Relaxed structures: Fd-3m Si(100) on P63mc ZnO(11-20)

2 cells of Si(100) on 1 of ZnO(11-20), with [010] along [0001]; the film is strained by +3.1% and −4.2% in the plane and +0.7% along its normal. The learned potential PET-MAD placed the film on the substrate, for up to three pairs of terminations. DFT then relaxed up to 6 Å on each side of the interface, with the rest of the substrate held and the rest of the film rigid, and the same atoms of each slab alone.

The interface (H4O28Si34Zn28), relaxed in r2SCAN+rVV10:
94
Lattice="5.2019 0 0 0 5.5981 0 0 0 60.48" pbc="T T F"
O 3.242 0.98 7.482
O 0.642 4.628 7.485
Zn 5.065 0.711 7.728
Zn 2.465 4.895 7.73
O 0.631 1.843 9.104
Zn 2.601 1.911 9.053
Zn 0 3.692 9.051
O 3.232 3.761 9.103
O 3.218 0.95 10.7
Zn 5.193 0.916 10.734
O 0.618 4.651 10.701
Zn 2.592 4.683 10.735
O 0.627 1.866 12.323
Zn 2.603 1.866 12.323
Zn 0.002 3.732 12.323
O 3.228 3.732 12.323
Zn 0.002 0.933 13.939
O 3.228 0.933 13.939
O 0.627 4.665 13.939
Zn 2.603 4.665 13.939
O 0.627 1.866 15.555
Zn 2.603 1.866 15.555
Zn 0.002 3.732 15.555
O 3.228 3.732 15.555
Zn 0.002 0.933 17.171
O 3.228 0.933 17.171
O 0.627 4.665 17.171
Zn 2.603 4.665 17.171
O 0.627 1.866 18.787
Zn 2.603 1.866 18.787
Zn 0.002 3.732 18.787
O 3.228 3.732 18.787
Zn 0.002 0.933 20.403
O 3.228 0.933 20.403
O 0.627 4.665 20.403
Zn 2.603 4.665 20.403
O 0.627 1.866 22.019
Zn 2.603 1.866 22.019
Zn 0.002 3.732 22.019
O 3.228 3.732 22.019
Zn 5.188 0.929 23.612
O 0.611 4.663 23.645
Zn 2.584 4.679 23.603
O 3.213 0.944 23.654
O 0.603 1.86 25.244
Zn 2.573 1.895 25.249
Zn 5.171 3.718 25.243
O 3.199 3.754 25.24
Zn 5.16 0.901 26.8
Zn 2.551 4.75 26.759
O 3.193 0.996 26.898
O 0.565 4.638 26.867
O 0.662 1.707 28.508
O 2.67 3.836 28.54
Zn 2.749 1.725 28.699
Zn 0.518 3.861 28.707
Si 3.489 4.58 29.848
Si 5.069 1.009 29.867
Si 1.682 5.595 31.121
Si 4.277 2.797 31.192
Si 2.932 1.411 32.548
Si 0.424 4.181 32.544
Si 1.675 2.794 33.944
Si 4.276 5.592 33.894
Si 0.375 1.394 35.286
Si 2.976 4.193 35.286
Si 4.276 2.793 36.654
Si 1.675 5.592 36.654
Si 2.976 1.394 38.022
Si 0.375 4.193 38.022
Si 1.675 2.793 39.389
Si 4.276 5.592 39.389
Si 0.375 1.394 40.757
Si 2.976 4.193 40.757
Si 4.276 2.793 42.125
Si 1.675 5.592 42.125
Si 2.976 1.394 43.493
Si 0.375 4.193 43.493
Si 1.675 2.793 44.86
Si 4.276 5.592 44.86
Si 0.375 1.394 46.228
Si 2.976 4.193 46.228
Si 4.278 2.795 47.591
Si 1.677 5.594 47.591
Si 2.994 1.382 48.956
Si 0.393 4.181 48.956
Si 1.694 2.779 50.32
Si 4.295 5.578 50.32
Si 0.163 1.593 51.623
Si 2.764 4.392 51.623
H 4.272 2.561 51.875
H 1.671 5.36 51.875
H 0.625 1.23 52.985
H 3.226 4.029 52.985

The strained slab of Fd-3m Si(100) alone (H4Si34), relaxed in r2SCAN+rVV10:
38
Lattice="5.2019 0 0 0 5.5981 0 0 0 38.4" pbc="T T F"
Si 3.284 4.741 7.544
Si 4.793 0.792 8.235
Si 4.163 2.955 8.893
Si 1.653 0.003 9.021
Si 2.925 1.465 10.342
Si 0.412 4.115 10.364
Si 4.28 0 11.678
Si 1.686 2.806 11.797
Si 0.374 1.411 13.104
Si 2.975 4.21 13.104
Si 1.674 0.011 14.472
Si 4.275 2.811 14.472
Si 2.975 1.411 15.84
Si 0.374 4.21 15.84
Si 4.275 0.011 17.207
Si 1.674 2.811 17.207
Si 0.374 1.411 18.575
Si 2.975 4.21 18.575
Si 1.674 0.011 19.943
Si 4.275 2.811 19.943
Si 2.975 1.411 21.31
Si 0.374 4.21 21.31
Si 4.275 0.011 22.678
Si 1.674 2.811 22.678
Si 0.374 1.411 24.046
Si 2.975 4.21 24.046
Si 1.677 0.013 25.409
Si 4.278 2.812 25.409
Si 2.993 1.399 26.774
Si 0.392 4.198 26.774
Si 1.693 2.796 28.137
Si 4.294 5.595 28.137
Si 0.162 1.61 29.441
Si 2.763 4.409 29.441
H 4.271 2.578 29.693
H 1.67 5.377 29.693
H 0.624 1.246 30.803
H 3.225 4.045 30.803
